Relaxed structures: Fr2K2OI2

In Fr2K2OI2, every I atom was replaced by Cl or Br. Each began in the structure of Fr2K2OI2, and the atoms and the lattice relaxed within its symmetry.

Fr2K2OI2 (I4/mmm), relaxed in PBEsol (our DFT code):
{"group": "I4/mmm", "cell": {"a": 5.471, "c": 18.819}, "sites": [["Fr", "4e", 0, 0, 0.1484], ["I", "4e", 0, 0, 0.372], ["K", "4c", 0, 0.5, 0], ["O", "2a", 0, 0, 0]]}

Fr2K2OI2 (I4/mmm), relaxed in optPBE-vdW (VASP):
{"group": "I4/mmm", "cell": {"a": 5.568, "c": 19.055}, "sites": [["Fr", "4e", 0, 0, 0.1505], ["I", "4e", 0, 0, 0.3712], ["K", "4c", 0, 0.5, 0], ["O", "2a", 0, 0, 0]]}

Fr2K2OI2 (I4/mmm), relaxed in r2SCAN+D3(BJ)-ATM (our DFT code):
{"group": "I4/mmm", "cell": {"a": 5.51, "c": 18.847}, "sites": [["Fr", "4e", 0, 0, 0.1498], ["I", "4e", 0, 0, 0.3723], ["K", "4c", 0, 0.5, 0], ["O", "2a", 0, 0, 0]]}

Fr2K2OI2 (I4/mmm), relaxed in PBE0-1/3 (VASP):
{"group": "I4/mmm", "cell": {"a": 5.552, "c": 19.125}, "sites": [["Fr", "4e", 0, 0, 0.1465], ["I", "4e", 0, 0, 0.3711], ["K", "4c", 0, 0.5, 0], ["O", "2a", 0, 0, 0]]}

Fr2K2OI2 (I4/mmm), relaxed in HSE06 (VASP):
{"group": "I4/mmm", "cell": {"a": 5.57, "c": 19.206}, "sites": [["Fr", "4e", 0, 0, 0.1465], ["I", "4e", 0, 0, 0.3712], ["K", "4c", 0, 0.5, 0], ["O", "2a", 0, 0, 0]]}

Fr2K2OCl2 (I4/mmm), relaxed in PBEsol (our DFT code):
{"group": "I4/mmm", "cell": {"a": 5.153, "c": 17.557}, "sites": [["Cl", "4e", 0, 0, 0.3761], ["Fr", "4e", 0, 0, 0.158], ["K", "4c", 0, 0.5, 0], ["O", "2a", 0, 0, 0]]}

Fr2K2OCl2 (I4/mmm), relaxed in optPBE-vdW (VASP):
{"group": "I4/mmm", "cell": {"a": 5.233, "c": 17.759}, "sites": [["Cl", "4e", 0, 0, 0.3763], ["Fr", "4e", 0, 0, 0.1599], ["K", "4c", 0, 0.5, 0], ["O", "2a", 0, 0, 0]]}

Fr2K2OCl2 (I4/mmm), relaxed in r2SCAN+D3(BJ)-ATM (our DFT code):
{"group": "I4/mmm", "cell": {"a": 5.169, "c": 17.523}, "sites": [["Cl", "4e", 0, 0, 0.3773], ["Fr", "4e", 0, 0, 0.1596], ["K", "4c", 0, 0.5, 0], ["O", "2a", 0, 0, 0]]}

Fr2K2OCl2 (I4/mmm), relaxed in PBE0-1/3 (VASP):
{"group": "I4/mmm", "cell": {"a": 5.223, "c": 17.844}, "sites": [["Cl", "4e", 0, 0, 0.3747], ["Fr", "4e", 0, 0, 0.1567], ["K", "4c", 0, 0.5, 0], ["O", "2a", 0, 0, 0]]}

Fr2K2OCl2 (I4/mmm), relaxed in HSE06 (VASP):
{"group": "I4/mmm", "cell": {"a": 5.24, "c": 17.93}, "sites": [["Cl", "4e", 0, 0, 0.3748], ["Fr", "4e", 0, 0, 0.1565], ["K", "4c", 0, 0.5, 0], ["O", "2a", 0, 0, 0]]}

Fr2K2OBr2 (I4/mmm), relaxed in r2SCAN (our DFT code):
{"group": "I4/mmm", "cell": {"a": 5.328, "c": 18.28}, "sites": [["Br", "4e", 0, 0, 0.3758], ["Fr", "4e", 0, 0, 0.1542], ["K", "4c", 0, 0.5, 0], ["O", "2a", 0, 0, 0]]}

Fr2K2OBr2 (I4/mmm), relaxed in PBEsol (our DFT code):
{"group": "I4/mmm", "cell": {"a": 5.268, "c": 18.081}, "sites": [["Br", "4e", 0, 0, 0.3745], ["Fr", "4e", 0, 0, 0.1542], ["K", "4c", 0, 0.5, 0], ["O", "2a", 0, 0, 0]]}

Fr2K2OBr2 (I4/mmm), relaxed in optPBE-vdW (VASP):
{"group": "I4/mmm", "cell": {"a": 5.357, "c": 18.292}, "sites": [["Br", "4e", 0, 0, 0.3743], ["Fr", "4e", 0, 0, 0.1563], ["K", "4c", 0, 0.5, 0], ["O", "2a", 0, 0, 0]]}

Fr2K2OBr2 (I4/mmm), relaxed in r2SCAN+D3(BJ)-ATM (our DFT code):
{"group": "I4/mmm", "cell": {"a": 5.293, "c": 18.057}, "sites": [["Br", "4e", 0, 0, 0.3756], ["Fr", "4e", 0, 0, 0.1558], ["K", "4c", 0, 0.5, 0], ["O", "2a", 0, 0, 0]]}

Fr2K2OBr2 (I4/mmm), relaxed in PBE0-1/3 (VASP):
{"group": "I4/mmm", "cell": {"a": 5.341, "c": 18.389}, "sites": [["Br", "4e", 0, 0, 0.3735], ["Fr", "4e", 0, 0, 0.1526], ["K", "4c", 0, 0.5, 0], ["O", "2a", 0, 0, 0]]}

Fr2K2OBr2 (I4/mmm), held on the lattice of Fr2K2OI2, relaxed in r2SCAN (our DFT code):
{"group": "I4/mmm", "cell": {"a": 5.552, "c": 19.072}, "sites": [["Br", "4e", 0, 0, 0.3822], ["Fr", "4e", 0, 0, 0.146], ["K", "4c", 0, 0.5, 0], ["O", "2a", 0, 0, 0]]}

Fr2K2OBr2 (I4/mmm), held on the lattice of Fr2K2OI2, relaxed in PBEsol (our DFT code):
{"group": "I4/mmm", "cell": {"a": 5.471, "c": 18.817}, "sites": [["Br", "4e", 0, 0, 0.3809], ["Fr", "4e", 0, 0, 0.1465], ["K", "4c", 0, 0.5, 0], ["O", "2a", 0, 0, 0]]}

Fr2K2OBr2 (I4/mmm), held on the lattice of Fr2K2OI2, relaxed in optPBE-vdW (VASP):
{"group": "I4/mmm", "cell": {"a": 5.567, "c": 19.038}, "sites": [["Br", "4e", 0, 0, 0.3786], ["Fr", "4e", 0, 0, 0.1495], ["K", "4c", 0, 0.5, 0], ["O", "2a", 0, 0, 0]]}

Fr2K2OBr2 (I4/mmm), held on the lattice of Fr2K2OI2, relaxed in r2SCAN+D3(BJ)-ATM (our DFT code):
{"group": "I4/mmm", "cell": {"a": 5.509, "c": 18.837}, "sites": [["Br", "4e", 0, 0, 0.3805], ["Fr", "4e", 0, 0, 0.1483], ["K", "4c", 0, 0.5, 0], ["O", "2a", 0, 0, 0]]}

Fr2K2OBr2 (I4/mmm), held on the lattice of Fr2K2OI2, relaxed in PBE0-1/3 (VASP):
{"group": "I4/mmm", "cell": {"a": 5.551, "c": 19.105}, "sites": [["Br", "4e", 0, 0, 0.3802], ["Fr", "4e", 0, 0, 0.1448], ["K", "4c", 0, 0.5, 0], ["O", "2a", 0, 0, 0]]}

Fr2K2OBr2 (I4/mmm), held on the lattice of Fr2K2OI2, relaxed in HSE06 (VASP):
{"group": "I4/mmm", "cell": {"a": 5.572, "c": 19.215}, "sites": [["Br", "4e", 0, 0, 0.3807], ["Fr", "4e", 0, 0, 0.1443], ["K", "4c", 0, 0.5, 0], ["O", "2a", 0, 0, 0]]}
